Relaxed structures: F-43m SiC(110) on R-3m CaCN2(01-12)

3 cells of SiC(110) on 2 of CaCN2(01-12), with [1-1-2] along [01-1-1]; the film is strained by +0.9% and −2.7% in the plane and +0.3% along its normal. The learned potential PET-MAD placed the film on the substrate, for up to three pairs of terminations. DFT then relaxed up to 6 Å on each side of the interface, with the rest of the substrate held and the rest of the film rigid, and the same atoms of each slab alone.

The interface (50 C, 14 Ca, 28 N and 36 Si atoms), relaxed in r2SCAN+rVV10:
128
Lattice="0 5.3789 0 -7.3338 0 0 0 0 50.4" pbc="T T F"
N -5.499 1.681 6.578
N -1.832 1.681 6.578
C -5.498 0.521 6.942
C -1.831 0.521 6.942
Ca -7.33 3.148 7.02
Ca -3.663 3.148 7.02
N -5.497 4.724 7.333
N -1.83 4.724 7.333
N -3.667 2.965 9.42
N 0 2.965 9.42
Ca -5.499 4.524 9.84
Ca -1.832 4.524 9.84
C -3.667 1.831 9.881
C 0 1.831 9.881
N -3.666 0.696 10.342
N 0.001 0.696 10.342
N -5.5 4.2 12.3
N -1.833 4.2 12.3
Ca -3.667 0.379 12.784
Ca 0 0.379 12.784
C -5.5 3.069 12.784
C -1.833 3.069 12.784
N -5.5 1.938 13.268
N -1.833 1.938 13.268
N -3.667 0.071 15.22
N 0 0.071 15.22
Ca -5.5 1.629 15.704
Ca -1.833 1.629 15.704
C -3.667 4.319 15.704
C 0 4.319 15.704
N -3.667 3.188 16.188
N 0 3.188 16.188
N -5.5 1.321 18.139
N -1.833 1.321 18.139
C -5.5 0.19 18.623
C -1.833 0.19 18.623
Ca -3.667 2.879 18.623
Ca 0 2.879 18.623
N -5.5 4.438 19.107
N -1.833 4.438 19.107
N -3.692 2.642 21.006
N -7.3 2.5 21.086
C -3.699 1.533 21.532
Ca -5.521 4.194 21.524
Ca -1.873 4.168 21.537
C -0.005 1.411 21.662
N -3.72 0.432 22.077
N -0.037 0.315 22.232
N -1.72 3.037 23.608
N -5.171 3.918 23.89
C -1.779 2.08 24.316
Ca -4.361 0.8 24.491
C -5.736 3.133 24.621
Ca -0.43 4.737 24.734
N -1.919 1.058 25.047
N -6.354 2.356 25.358
C -6.284 4.815 26.848
C -3.893 1.258 26.912
Si -2.104 1.481 26.868
C -1.393 3.148 26.867
Si -6.927 3.091 26.976
Si -4.571 5.027 27.235
C -1.417 0.425 28.326
Si -6.908 0.384 28.368
C -6.296 2.152 28.431
Si -4.462 2.168 28.417
Si -1.976 4.008 28.364
C -3.829 3.937 28.464
Si -1.998 1.312 29.928
C -6.305 4.875 29.95
C -3.851 1.288 29.971
Si -6.901 3.083 29.965
C -1.412 3.107 29.953
Si -4.451 4.88 30.007
Si -6.894 0.399 31.494
C -1.41 0.404 31.484
C -6.296 2.189 31.502
Si -4.445 2.187 31.506
C -3.851 3.975 31.518
Si -1.997 3.988 31.494
C -3.854 1.297 33.043
Si -2.003 1.3 33.043
Si -6.892 3.092 33.043
C -1.41 3.09 33.043
C -6.299 4.883 33.043
Si -4.447 4.886 33.043
Si -6.892 0.403 34.585
C -1.41 0.4 34.585
C -6.299 2.193 34.585
Si -4.447 2.196 34.585
C -3.854 3.986 34.585
Si -2.003 3.989 34.585
C -3.854 1.297 36.127
Si -2.003 1.3 36.127
Si -6.892 3.092 36.127
C -1.41 3.09 36.127
C -6.299 4.883 36.127
Si -4.447 4.886 36.127
Si -6.892 0.403 37.669
C -1.41 0.4 37.669
C -6.299 2.193 37.669
Si -4.447 2.196 37.669
C -3.854 3.986 37.669
Si -2.003 3.989 37.669
C -3.853 1.294 39.206
Si -2.002 1.298 39.211
Si -6.891 3.091 39.211
C -1.409 3.087 39.206
C -6.298 4.88 39.206
Si -4.446 4.884 39.211
Si -6.894 0.405 40.727
Si -4.45 2.198 40.727
Si -2.005 3.991 40.727
C -1.413 0.402 40.755
C -6.302 2.196 40.755
C -3.858 3.988 40.755
C -3.842 1.277 42.295
Si -2.004 1.298 42.338
Si -6.893 3.091 42.338
C -1.397 3.07 42.295
C -6.287 4.863 42.295
Si -4.449 4.884 42.338
Si -7.015 0.59 43.577
Si -4.57 2.383 43.577
Si -2.125 4.176 43.577
C -1.396 0.376 43.824
C -6.285 2.168 43.824
C -3.841 3.961 43.824

The strained slab of F-43m SiC(110) alone (36 C and 36 Si atoms), relaxed in r2SCAN+rVV10:
72
Lattice="0 5.3789 0 -7.3338 0 0 0 0 30.24" pbc="T T F"
C -3.865 1.293 6.637
C -1.42 3.086 6.637
C -6.31 4.879 6.637
Si -2.134 1.487 6.875
Si -7.023 3.28 6.875
Si -4.579 5.073 6.875
Si -6.908 0.417 8.127
Si -4.463 2.21 8.127
Si -2.019 4.003 8.127
C -1.414 0.397 8.171
C -6.303 2.19 8.17
C -3.858 3.983 8.17
C -3.873 1.325 9.719
Si -2.021 1.326 9.737
Si -6.91 3.118 9.737
C -1.428 3.118 9.719
C -6.318 4.911 9.719
Si -4.466 4.911 9.737
Si -6.904 0.421 11.261
C -1.421 0.419 11.266
C -6.31 2.212 11.266
Si -4.46 2.214 11.261
C -3.866 4.005 11.266
Si -2.015 4.007 11.261
C -3.868 1.318 12.807
Si -2.016 1.321 12.807
Si -6.905 3.114 12.807
C -1.423 3.111 12.807
C -6.312 4.904 12.807
Si -4.461 4.907 12.807
Si -6.905 0.425 14.349
C -1.423 0.422 14.349
C -6.312 2.215 14.349
Si -4.461 2.218 14.349
C -3.868 4.008 14.349
Si -2.016 4.011 14.349
C -3.868 1.318 15.891
Si -2.016 1.321 15.891
Si -6.905 3.114 15.891
C -1.423 3.111 15.891
C -6.312 4.904 15.891
Si -4.461 4.907 15.891
Si -6.905 0.425 17.433
C -1.423 0.422 17.433
C -6.312 2.215 17.433
Si -4.461 2.218 17.433
C -3.868 4.008 17.433
Si -2.016 4.011 17.433
C -3.867 1.316 18.969
Si -2.015 1.32 18.974
Si -6.904 3.113 18.974
C -1.422 3.109 18.969
C -6.311 4.902 18.969
Si -4.46 4.906 18.974
Si -6.908 0.426 20.491
C -1.427 0.424 20.519
C -6.316 2.217 20.519
Si -4.463 2.219 20.491
C -3.871 4.01 20.519
Si -2.018 4.012 20.491
C -3.855 1.299 22.059
Si -2.017 1.32 22.102
Si -6.906 3.113 22.102
C -1.411 3.092 22.059
C -6.3 4.885 22.059
Si -4.462 4.906 22.102
Si -7.028 0.612 23.34
Si -4.583 2.405 23.34
Si -2.139 4.198 23.34
C -1.409 0.397 23.587
C -6.298 2.19 23.587
C -3.854 3.983 23.587
